Relaxed structures: Fm-3m Pd(111) on Cmcm Ta3N5(001)

12 cells of Pd(111) on 4 of Ta3N5(001), with [10-1] along [1-10]; the film is strained by +1.2% and −0.7% in the plane and −0.1% along its normal. The learned potential PET-MAD placed the film on the substrate, for up to three pairs of terminations. DFT then relaxed up to 6 Å on each side of the interface, with the rest of the substrate held and the rest of the film rigid, and the same atoms of each slab alone.

The interface (N100Pd72Ta60), relaxed in r2SCAN+rVV10:
232
Lattice="-1.937 5.1202 0 -13.5591 -5.1202 0 0 0 51.2" pbc="T T F"
N -11.625 -3.101 6.812
N -9.688 2.02 6.812
N -5.814 2.02 6.812
N -1.94 2.02 6.812
Ta -13.562 -3.659 7.078
Ta -11.625 1.461 7.078
Ta -7.751 1.461 7.078
Ta -3.877 1.461 7.078
N -11.624 -0.303 7.535
N -7.75 -0.303 7.535
N -3.876 -0.303 7.535
N -1.939 4.817 7.535
Ta -11.623 -1.88 8.638
Ta -7.749 -1.88 8.638
Ta -5.812 3.241 8.638
Ta -1.938 3.241 8.638
N -13.56 -2.613 8.747
N -9.686 -2.613 8.747
N -7.749 2.507 8.747
N -3.875 2.507 8.747
N -11.621 -0.463 10.145
N -7.747 -0.463 10.145
N -3.873 -0.463 10.145
N -1.935 4.658 10.145
N -11.623 -3.133 10.549
N -9.686 1.987 10.549
N -5.812 1.987 10.549
N -1.938 1.987 10.549
Ta -13.557 -3.74 10.747
Ta -11.62 1.381 10.747
Ta -7.745 1.38 10.747
Ta -3.872 1.381 10.747
Ta -11.622 -1.369 11.959
Ta -7.748 -1.369 11.959
Ta -3.874 -1.369 11.959
Ta -1.937 3.752 11.959
N -13.559 -1.963 12.099
N -9.685 -1.963 12.099
N -5.811 -1.963 12.099
N -3.874 3.158 12.099
N -13.559 -4.639 12.567
N -11.622 0.482 12.567
N -7.748 0.482 12.567
N -3.874 0.482 12.567
Ta -13.559 -3.104 13.911
Ta -9.685 -3.104 13.911
N -11.622 -2.426 13.911
N -7.748 -2.426 13.911
Ta -7.748 2.016 13.911
Ta -3.874 2.016 13.911
N -5.811 2.694 13.911
N -1.937 2.694 13.911
N -13.559 -4.639 15.255
N -11.622 0.482 15.255
N -7.748 0.482 15.255
N -3.874 0.482 15.255
N -13.559 -1.963 15.722
N -9.685 -1.963 15.722
N -5.811 -1.963 15.722
N -3.874 3.158 15.722
Ta -11.622 -1.369 15.862
Ta -7.748 -1.369 15.862
Ta -3.874 -1.369 15.862
Ta -1.937 3.752 15.862
Ta -13.559 -3.752 17.095
Ta -11.622 1.368 17.095
Ta -7.748 1.368 17.095
Ta -3.874 1.368 17.095
N -11.622 -3.158 17.235
N -9.685 1.963 17.235
N -5.811 1.963 17.235
N -1.937 1.963 17.235
N -11.622 -0.482 17.703
N -7.748 -0.482 17.703
N -3.874 -0.482 17.703
N -1.937 4.639 17.703
N -13.559 -2.694 19.047
N -9.685 -2.694 19.047
Ta -11.622 -2.016 19.047
Ta -7.748 -2.016 19.047
N -7.748 2.426 19.047
N -3.874 2.426 19.047
Ta -5.811 3.104 19.047
Ta -1.937 3.104 19.047
N -11.622 -0.482 20.391
N -7.748 -0.482 20.391
N -3.874 -0.482 20.391
N -1.937 4.639 20.391
N -11.622 -3.158 20.858
N -9.685 1.963 20.858
N -5.811 1.963 20.858
N -1.937 1.963 20.858
Ta -13.559 -3.752 20.998
Ta -11.622 1.368 20.998
Ta -7.748 1.368 20.998
Ta -3.874 1.368 20.998
Ta -11.622 -1.369 22.231
Ta -7.748 -1.369 22.231
Ta -3.874 -1.369 22.231
Ta -1.937 3.752 22.231
N -13.559 -1.963 22.371
N -9.685 -1.963 22.371
N -5.811 -1.963 22.371
N -3.874 3.158 22.371
N -13.559 -4.639 22.839
N -11.622 0.482 22.839
N -7.748 0.482 22.839
N -3.874 0.482 22.839
Ta -13.559 -3.104 24.183
Ta -9.685 -3.104 24.183
N -11.622 -2.426 24.183
N -7.748 -2.426 24.183
Ta -7.748 2.016 24.183
Ta -3.874 2.016 24.183
N -5.811 2.694 24.183
N -1.937 2.694 24.183
N -13.559 -4.639 25.526
N -11.622 0.482 25.526
N -7.748 0.482 25.526
N -3.874 0.482 25.526
N -13.559 -1.963 25.994
N -9.685 -1.963 25.994
N -5.811 -1.963 25.994
N -3.874 3.158 25.994
Ta -11.622 -1.369 26.134
Ta -7.748 -1.369 26.134
Ta -3.874 -1.369 26.134
Ta -1.937 3.752 26.134
Ta -13.567 -3.724 27.345
Ta -11.63 1.402 27.346
Ta -7.753 1.372 27.349
Ta -3.851 1.389 27.335
N -11.631 -3.137 27.513
N -9.678 1.97 27.506
N -5.805 1.973 27.497
N -1.938 1.975 27.496
N -7.755 -0.473 27.994
N -3.875 -0.466 27.975
N -11.609 -0.443 27.98
N -1.953 4.659 27.968
N -13.581 -2.646 29.295
N -9.685 -2.602 29.271
N -7.729 2.391 29.309
N -3.865 2.469 29.297
Ta -5.816 3.138 29.317
Ta -7.713 -1.979 29.379
Ta -11.649 -1.913 29.383
Ta -1.928 3.24 29.402
N -3.887 -0.492 30.645
N -1.871 4.672 30.72
N -7.518 -0.565 30.782
N -11.806 -0.475 30.759
Ta -11.658 1.365 30.984
Ta -3.846 1.368 31.018
N -9.681 1.818 31.043
Ta -13.561 -3.732 31.061
N -11.631 -3.104 31.077
Ta -7.725 1.275 31.074
N -1.946 1.926 31.144
N -5.8 1.998 31.152
Pd -3.994 -1.406 32.48
Pd -6.777 -0.913 32.847
Pd -12.097 -0.465 32.997
Pd -11.154 -2.981 33.12
Pd -2.136 0.531 33.079
Pd -10.258 1.904 33.125
Pd -3.125 3.084 33.134
Pd -9.404 -0.679 33.152
Pd -14.845 -0.062 33.179
Pd -13.896 -2.546 33.342
Pd -4.995 1.081 33.285
Pd -7.612 1.735 33.502
Pd -5.243 -0.726 35.239
Pd -4.426 4.027 35.278
Pd -9.755 -2.322 35.351
Pd -12.434 -1.916 35.435
Pd -7.957 -0.16 35.428
Pd -10.716 0.244 35.371
Pd -13.447 0.605 35.387
Pd -3.412 1.461 35.436
Pd -0.696 0.991 35.467
Pd -9.028 2.42 35.544
Pd -1.67 3.577 35.502
Pd -6.1 1.941 35.589
Pd -11.012 -1.345 37.645
Pd -3.754 -0.13 37.594
Pd -11.984 1.211 37.614
Pd -12.776 -3.501 37.662
Pd -8.31 -1.773 37.686
Pd -13.745 -0.934 37.68
Pd -6.477 0.307 37.663
Pd -9.245 0.773 37.675
Pd -1.959 2.018 37.687
Pd -4.664 2.471 37.696
Pd -7.461 2.9 37.688
Pd -2.952 4.588 37.671
Pd -11.301 -2.946 39.898
Pd -14.045 -2.519 39.898
Pd -6.781 -1.239 39.898
Pd -9.525 -0.812 39.898
Pd -12.27 -0.386 39.898
Pd -15.014 0.041 39.898
Pd -2.262 0.468 39.898
Pd -5.006 0.894 39.898
Pd -7.75 1.321 39.898
Pd -10.494 1.748 39.898
Pd -3.23 3.028 39.898
Pd -5.974 3.455 39.898
Pd -9.801 -2.382 42.119
Pd -12.545 -1.956 42.119
Pd -5.282 -0.675 42.119
Pd -8.026 -0.249 42.119
Pd -10.77 0.178 42.119
Pd -13.514 0.605 42.119
Pd -0.762 1.031 42.119
Pd -3.506 1.458 42.119
Pd -6.25 1.885 42.119
Pd -8.994 2.311 42.119
Pd -1.73 3.591 42.119
Pd -4.474 4.018 42.119
Pd -12.825 -3.521 44.368
Pd -8.305 -1.815 44.368
Pd -11.049 -1.388 44.368
Pd -13.793 -0.961 44.368
Pd -3.785 -0.108 44.368
Pd -6.529 0.319 44.368
Pd -9.273 0.745 44.368
Pd -12.017 1.172 44.368
Pd -2.01 2.025 44.368
Pd -4.754 2.452 44.368
Pd -7.498 2.879 44.368
Pd -2.978 4.586 44.368

The strained slab of Fm-3m Pd(111) alone (Pd72), relaxed in r2SCAN+rVV10:
72
Lattice="-1.937 5.1202 0 -13.5591 -5.1202 0 0 0 25.6" pbc="T T F"
Pd -11.198 -2.875 7.223
Pd -13.942 -2.449 7.222
Pd -6.675 -1.167 7.22
Pd -9.42 -0.74 7.222
Pd -12.166 -0.316 7.222
Pd -14.911 0.109 7.223
Pd -2.158 0.535 7.222
Pd -4.902 0.962 7.222
Pd -7.645 1.393 7.22
Pd -10.389 1.82 7.223
Pd -3.128 3.095 7.222
Pd -5.871 3.524 7.222
Pd -9.724 -2.325 9.471
Pd -12.468 -1.899 9.471
Pd -5.202 -0.622 9.472
Pd -7.947 -0.193 9.47
Pd -10.693 0.235 9.471
Pd -13.436 0.661 9.471
Pd -0.685 1.085 9.471
Pd -3.429 1.51 9.47
Pd -6.172 1.939 9.469
Pd -8.915 2.368 9.471
Pd -1.653 3.645 9.471
Pd -4.397 4.071 9.47
Pd -12.765 -3.479 11.689
Pd -8.244 -1.774 11.69
Pd -10.989 -1.347 11.689
Pd -13.733 -0.92 11.689
Pd -3.723 -0.069 11.69
Pd -6.47 0.358 11.69
Pd -9.214 0.785 11.689
Pd -11.958 1.214 11.689
Pd -1.95 2.066 11.688
Pd -4.694 2.491 11.689
Pd -7.437 2.918 11.69
Pd -2.917 4.626 11.69
Pd -11.279 -2.924 13.91
Pd -14.023 -2.497 13.91
Pd -6.759 -1.217 13.91
Pd -9.503 -0.79 13.91
Pd -12.247 -0.364 13.91
Pd -14.991 0.063 13.91
Pd -2.24 0.49 13.91
Pd -4.984 0.916 13.91
Pd -7.728 1.343 13.91
Pd -10.472 1.77 13.91
Pd -3.208 3.05 13.91
Pd -5.952 3.477 13.91
Pd -9.779 -2.36 16.131
Pd -12.523 -1.934 16.131
Pd -5.259 -0.653 16.131
Pd -8.004 -0.227 16.131
Pd -10.748 0.2 16.131
Pd -13.492 0.627 16.131
Pd -0.74 1.053 16.131
Pd -3.484 1.48 16.131
Pd -6.228 1.907 16.131
Pd -8.972 2.333 16.131
Pd -1.708 3.613 16.131
Pd -4.452 4.04 16.131
Pd -12.802 -3.499 18.38
Pd -8.283 -1.793 18.38
Pd -11.027 -1.366 18.38
Pd -13.771 -0.939 18.38
Pd -3.763 -0.086 18.38
Pd -6.507 0.341 18.38
Pd -9.251 0.767 18.38
Pd -11.995 1.194 18.38
Pd -1.987 2.047 18.38
Pd -4.731 2.474 18.38
Pd -7.476 2.901 18.38
Pd -2.956 4.608 18.38
